Relaxed crystal structures

Rb4P2S6 (P21/c), relaxed in r2SCAN+rVV10:
{"group": "P2_1/c", "cell": {"a": 13.413, "b": 12.211, "c": 8.695, "beta": 92.33}, "sites": [["Rb", "4e", 0.0691, 0.1846, 0.378], ["Rb", "4e", 0.2115, 0.63, 0.7669], ["Rb", "4e", 0.327, 0.5686, 0.3429], ["Rb", "4e", 0.396, 0.2285, 0.2107], ["P", "4e", 0.069, 0.5017, 0.4282], ["P", "4e", 0.4302, 0.5363, 0.9406], ["S", "4e", 0.0318, 0.0601, 0.7192], ["S", "4e", 0.1036, 0.6637, 0.421], ["S", "4e", 0.1748, 0.0897, 0.0439], ["S", "4e", 0.3153, 0.0628, 0.4956], ["S", "4e", 0.4152, 0.69, 0.0268], ["S", "4e", 0.4539, 0.5398, 0.7114]]}

Na2GeS3 (P21/c), relaxed in r2SCAN+rVV10:
{"group": "P2_1/c", "cell": {"a": 6.935, "b": 15.196, "c": 5.777, "beta": 116.12}, "sites": [["Na", "4e", 0.4449, 0.3343, 0.4619], ["Na", "4e", 0.7758, 0.4696, 0.1108], ["Ge", "4e", 0.044, 0.3303, 0.6909], ["S", "4e", 0.3841, 0.3558, 0.9317], ["S", "4e", 0.8202, 0.4361, 0.6484], ["S", "4e", -0.0276, 0.3078, 0.2721]]}

Sr2GaS3 (C2/m), relaxed in r2SCAN+rVV10:
{"group": "C2/m", "cell": {"a": 7.043, "b": 12.044, "c": 7.918, "beta": 107.82}, "sites": [["Sr", "4g", 0, 0.6629, 0], ["Sr", "4h", 0, 0.8238, 0.5], ["Ga", "4i", 0.0572, 0, 0.1556], ["S", "4i", 0.7787, 0, 0.2572], ["S", "8j", 0.2393, 0.1635, 0.2472]]}

Sr(HS2)(SH) (P21), relaxed in r2SCAN+rVV10:
{"group": "P2_1", "cell": {"a": 5.258, "b": 4.836, "c": 8.672, "beta": 98.54}, "sites": [["Sr", "2a", 0.3226, 0.75, 0.2241], ["S", "2a", 0.2174, 0.2994, 0.9559], ["S", "2a", 0.6346, 0.252, 0.385], ["S", "2a", 0.0154, 0.2576, 0.3469], ["H", "2a", 0.3098, 0.545, 0.9142], ["H", "2a", 0.1291, 0.2736, 0.4969]]}

RbH2S3 (C2), relaxed in r2SCAN+rVV10:
{"group": "C2", "cell": {"a": 9.302, "b": 8.572, "c": 7.784, "beta": 114.07}, "sites": [["Rb", "2a", 0, 0.25, 0], ["Rb", "2a", 0, 0.7511, 0], ["S", "4c", 0.3241, -0.0126, 0.199], ["S", "4c", 0.3833, 0.1481, 0.4176], ["S", "4c", 0.8546, 0.0501, 0.2935], ["H", "4c", 0.78, 0.0489, 0.0996], ["H", "4c", 0.8481, 0.2091, 0.298]]}

RbH2S3 (P1), relaxed in r2SCAN+rVV10:
{"group": "P1", "cell": {"a": 6.765, "b": 6.342, "c": 7.153, "alpha": 73.08, "beta": 103.85, "gamma": 101.92}, "sites": [["Rb", "1a", 0.31, 0.19, 0.12], ["Rb", "1a", 0.6567, 0.8895, 0.7312], ["S", "1a", 0.5475, 0.6858, 0.1948], ["S", "1a", 0.6503, 0.3555, 0.822], ["S", "1a", 0.3543, 0.6333, 0.3929], ["S", "1a", 0.3875, 0.3354, 0.6073], ["S", "1a", 0.8952, 0.1663, 0.3352], ["S", "1a", 0.1384, 0.7846, 0.7778], ["H", "1a", 0.7728, -0.0075, 0.2648], ["H", "1a", 0.0218, 0.5811, 0.7985], ["H", "1a", -0.2104, 0.321, 0.1982], ["H", "1a", 0.2869, -0.2766, 0.9489]]}

CsH2S3 (P1), relaxed in r2SCAN+rVV10:
{"group": "P1", "cell": {"a": 6.888, "b": 6.74, "c": 8.374, "alpha": 55.45, "beta": 105.95, "gamma": 105.28}, "sites": [["Cs", "1a", 0.31, 0.19, 0.12], ["Cs", "1a", 0.6898, 0.1338, 0.691], ["S", "1a", 0.5387, 0.6661, 0.2439], ["S", "1a", 0.6647, 0.5369, 0.8097], ["S", "1a", 0.3258, 0.5311, 0.4264], ["S", "1a", 0.4056, 0.6643, 0.6097], ["S", "1a", 0.8829, 0.1351, 0.3269], ["S", "1a", 0.1703, 0.926, 0.8077], ["H", "1a", 0.7646, 0.9444, 0.3145], ["H", "1a", 0.007, 0.7534, 0.8223], ["H", "1a", 0.7892, 0.3001, 0.1483], ["H", "1a", 0.2797, 0.7851, 0.9898]]}

CsH2S3 (P1), relaxed in r2SCAN+rVV10:
{"group": "P1", "cell": {"a": 6.955, "b": 6.748, "c": 8.284, "alpha": 55.17, "beta": 104.82, "gamma": 104.5}, "sites": [["Cs", "1a", 0.31, 0.19, 0.12], ["Cs", "1a", 0.6885, 0.1297, 0.6889], ["S", "1a", 0.5356, 0.6671, 0.2349], ["S", "1a", 0.6604, 0.5392, 0.8005], ["S", "1a", 0.3253, 0.5274, 0.4235], ["S", "1a", 0.4018, 0.6608, 0.607], ["S", "1a", 0.875, 0.1357, 0.3165], ["S", "1a", 0.1675, 0.9245, 0.8077], ["H", "1a", 0.7648, 0.9379, 0.3153], ["H", "1a", 0.0243, 0.73, 0.8531], ["H", "1a", 0.7775, 0.2918, 0.1347], ["H", "1a", 0.2987, 0.8062, 0.9827]]}

K4(S4)(SH)2 (P1), relaxed in r2SCAN+rVV10:
{"group": "P1", "cell": {"a": 7.777, "b": 5.189, "c": 8.246, "alpha": 96.86, "beta": 106.23, "gamma": 89.16}, "sites": [["K", "1a", 0.368, 0, 0.205], ["K", "1a", 0.8491, 0.4778, 0.2501], ["K", "1a", 0.5413, -0.0726, 0.7763], ["K", "1a", 0.0336, 0.4069, 0.8365], ["S", "1a", 0.1496, 0.1145, 0.5139], ["S", "1a", 0.654, 0.3493, 0.5433], ["S", "1a", 0.2223, 0.4994, 0.539], ["S", "1a", 0.427, 0.5373, 0.4258], ["S", "1a", -0.0579, -0.0581, 0.0277], ["S", "1a", 0.4537, 0.4577, 0.0103], ["H", "1a", 0, -0.0127, 0.2001], ["H", "1a", 0.4531, 0.444, 0.846]]}

NaH2S3 (P1), relaxed in r2SCAN+rVV10:
{"group": "P1", "cell": {"a": 6.399, "b": 5.377, "c": 7.44, "alpha": 59.26, "beta": 92.04, "gamma": 96.26}, "sites": [["Na", "1a", 0.31, 0.19, 0.1], ["Na", "1a", 0.6347, 0.2058, 0.5811], ["S", "1a", 0.4393, 0.635, 0.2111], ["S", "1a", 0.5879, 0.562, 0.7573], ["S", "1a", 0.2171, 0.5318, 0.4405], ["S", "1a", 0.3199, 0.7388, 0.6023], ["S", "1a", 0.8732, 0.1564, 0.2732], ["S", "1a", -0.0152, 1.032, 0.8706], ["H", "1a", 0.7457, 0.9237, 0.2935], ["H", "1a", 1.0561, 0.8558, 0.8124], ["H", "1a", 0.7729, 0.3423, 0.0997], ["H", "1a", -0.1295, 0.8124, 1.0342]]}

NaH2S3 (P1), relaxed in r2SCAN+rVV10:
{"group": "P1", "cell": {"a": 6.638, "b": 4.877, "c": 7.672, "alpha": 71.15, "beta": 96.25, "gamma": 100.62}, "sites": [["Na", "1a", 0.31, 0.19, 0.1], ["Na", "1a", 0.7403, 0.3566, 0.527], ["S", "1a", 0.474, 0.6586, 0.247], ["S", "1a", 0.5949, 0.4789, 0.8231], ["S", "1a", 0.2838, 0.6654, 0.444], ["S", "1a", 0.4507, 0.8128, 0.6461], ["S", "1a", 0.9224, 0.2368, 0.2397], ["S", "1a", 0.0243, 0.0741, 0.8063], ["H", "1a", 0.7624, 0.0145, 0.2364], ["H", "1a", 0.1484, 0.9534, 0.7327], ["H", "1a", 0.831, 0.4279, 0.0971], ["H", "1a", 0.8749, 0.8292, 0.8427]]}

KH2S3 (P1), relaxed in r2SCAN+rVV10:
{"group": "P1", "cell": {"a": 6.687, "b": 4.913, "c": 8.989, "alpha": 66.39, "beta": 99.88, "gamma": 101.71}, "sites": [["K", "1a", 0.31, 0.19, 0.1], ["K", "1a", 0.8551, 0.3468, 0.5585], ["S", "1a", 0.495, 0.59, 0.3034], ["S", "1a", 0.6145, 0.3681, 0.8271], ["S", "1a", 0.3218, 0.621, 0.4631], ["S", "1a", 0.5056, 0.7377, 0.6435], ["S", "1a", 0.9021, 0.2093, 0.2378], ["S", "1a", 0.1002, 0.846, 0.8472], ["H", "1a", 0.7413, 0.9697, 0.2654], ["H", "1a", 0.2218, 0.8019, 0.7543], ["H", "1a", 0.799, 0.3739, 0.0971], ["H", "1a", 0.9315, 0.6376, 0.8324]]}

Cs2TiS3 (Cmcm), relaxed in r2SCAN+rVV10:
{"group": "Cmcm", "cell": {"a": 12.48, "b": 9.035, "c": 6.523}, "sites": [["Cs", "8g", 0.1552, 0.161, 0.25], ["Ti", "4c", 0, 0.5786, 0.25], ["S", "4c", 0, 0.8253, 0.25], ["S", "8e", 0.3712, 0, 0]]}

KH2S3 (P1), relaxed in r2SCAN+rVV10:
{"group": "P1", "cell": {"a": 6.204, "b": 6.075, "c": 8.337, "alpha": 58.02, "beta": 102.32, "gamma": 100.65}, "sites": [["K", "1a", 0.31, 0.19, 0.12], ["K", "1a", 0.6509, 0.1436, 0.6473], ["S", "1a", 0.5179, 0.646, 0.2374], ["S", "1a", 0.6099, 0.5198, 0.7935], ["S", "1a", 0.2712, 0.5484, 0.404], ["S", "1a", 0.3501, 0.6985, 0.5824], ["S", "1a", 0.8905, 0.1248, 0.3239], ["S", "1a", 0.1504, 0.9609, 0.8189], ["H", "1a", 0.7564, 0.9463, 0.2856], ["H", "1a", 1.0063, 0.756, 0.8337], ["H", "1a", 0.7969, 0.3299, 0.1661], ["H", "1a", 0.2854, 0.816, 0.991]]}

KH2S3 (P-1), relaxed in r2SCAN+rVV10:
{"group": "P-1", "cell": {"a": 11.395, "b": 6.238, "c": 8.296, "alpha": 57.63, "beta": 93.11, "gamma": 97.41}, "sites": [["K", "2i", 0.1897, 0.2347, -0.012], ["K", "2i", 0.3515, 0.1932, 0.4997], ["S", "2i", 0.2686, 0.6656, 0.1], ["S", "2i", 0.3398, 0.6051, 0.611], ["S", "2i", 0.1406, 0.5555, 0.3073], ["S", "2i", 0.1901, 0.7361, 0.454], ["S", "2i", 0.4646, 0.1187, 0.1693], ["S", "2i", 0.0523, 0.9344, 0.7569], ["H", "2i", 0.3982, 0.9461, 0.1372], ["H", "2i", 0.0568, 0.799, 0.6742], ["H", "2i", 0.5001, 0.2788, -0.0145], ["H", "2i", 0.1415, 0.8152, 0.886]]}

KH2S3 (P-1), relaxed in r2SCAN:
{"group": "P-1", "cell": {"a": 6.176, "b": 6.967, "c": 12.648, "alpha": 88.78, "beta": 81.21, "gamma": 78.96}, "sites": [["K", "2i", 0.1918, 0.0191, 0.1252], ["K", "2i", 0.2948, 0.465, 0.6865], ["H", "2i", 0.1966, 0.8812, 0.4253], ["H", "2i", 0.1996, 0.614, 0.369], ["H", "2i", 0.2442, 0.4746, 0.9969], ["H", "2i", 0.4185, 0.6282, 0.8943], ["S", "2i", 0.1745, 0.7054, 0.4674], ["S", "2i", 0.2223, 0.6607, 0.9633], ["S", "2i", 0.2578, 0.4087, 0.2336], ["S", "2i", 0.2879, 0.1144, 0.8469], ["S", "2i", 0.3206, 0.9503, 0.7093], ["S", "2i", 0.3513, 0.1846, 0.3378]]}

KH2S3 (P1), relaxed in r2SCAN+rVV10:
{"group": "P1", "cell": {"a": 6.096, "b": 6.382, "c": 6.565, "alpha": 89.95, "beta": 75.16, "gamma": 83.84}, "sites": [["K", "1a", 0, 0, 0], ["K", "1a", 0.4894, 0.7527, 0.4141], ["H", "1a", 0.3602, 0.3275, 0.2198], ["H", "1a", 0.6737, 0.3317, 0.2652], ["H", "1a", 0.7755, 0.9486, 0.6637], ["H", "1a", 0.9353, 0.1973, 0.5454], ["S", "1a", 0.4709, 0.2557, 0.3656], ["S", "1a", 0.5327, 0.8549, 0.9067], ["S", "1a", 0.661, 0.5455, 0.8163], ["S", "1a", 0.9687, 0.9887, 0.4985], ["S", "1a", 0.9927, 0.4975, 0.1524], ["S", "1a", 0.9956, 0.5038, 0.8375]]}
